Relaxed point defects in Y4PoTe5 (Fdd2)

Each is one defect in a periodic cell, named by the atoms that it adds and removes. Nearby atoms may have rearranged, and its site needn't be the most stable one. Unless it was free, the lattice is the bulk crystal's, which may come from another functional.

Y in place of one Po atom (Po5Te30Y25, charge -1), loosely relaxed in r2SCAN+rVV10:
60
Lattice="12.3813 0 0 6.1907 0 -13.0134 6.1907 13.02 0" pbc="T T T"
Te 9.234 2.134 -12.98
Y 12.389 10.93 -12.974
Po 15.486 6.495 -12.924
Te 12.345 4.329 -10.887
Te 18.581 4.37 -10.872
Te 12.459 8.678 -10.883
Te 18.596 8.728 -10.879
Y 15.522 12.974 -10.865
Te 18.569 13.002 -10.884
Y 21.589 13.003 -10.874
Y 9.277 4.367 -10.848
Y 9.298 8.708 -10.834
Y 12.375 10.947 -8.784
Te 9.281 2.139 -8.712
Te 15.476 2.148 -8.708
Y 12.379 2.151 -8.684
Y 12.408 6.492 -8.722
Te 15.47 6.523 -8.727
Y 18.526 6.579 -8.705
Te 15.468 10.813 -8.744
Te 9.293 10.855 -8.66
Po 9.285 6.515 -8.554
Y 18.566 10.866 -8.648
Te 6.193 0.084 -6.609
Te 12.319 8.73 -6.612
Y 15.466 12.991 -6.564
Te 6.174 4.395 -6.526
Te 12.408 4.355 -6.534
Y 15.483 4.367 -6.545
Y 15.473 8.688 -6.523
Te 18.571 8.698 -6.518
Y 21.667 13.01 -6.52
Po 12.359 0.041 -6.364
Te 3.131 2.193 -4.353
Y 6.208 2.215 -4.38
Te 9.276 6.536 -4.37
Y 6.193 6.593 -4.356
Y 12.348 6.55 -4.403
Te 9.274 10.862 -4.363
Te 15.451 10.861 -4.375
Te 9.276 2.152 -4.344
Y 12.37 10.888 -4.348
Po 15.449 6.506 -4.217
Y 3.08 0.017 -2.217
Te 6.215 4.371 -2.199
Y 9.277 4.365 -2.226
Te 12.369 4.394 -2.19
Y 9.277 8.697 -2.18
Te 12.357 8.702 -2.235
Y 15.52 12.997 -2.203
Po 6.199 0.049 -2.091
Te 12.394 0.039 -2.141
Te 6.181 8.738 -2.125
Y 12.391 2.288 -0.077
Te 9.359 2.142 -0.001
Te 3.116 6.522 -0.016
Y 6.169 6.516 -0.031
Y 12.444 6.608 -0.007
Te 9.278 10.878 -0.04
Te 15.505 10.858 -0.012
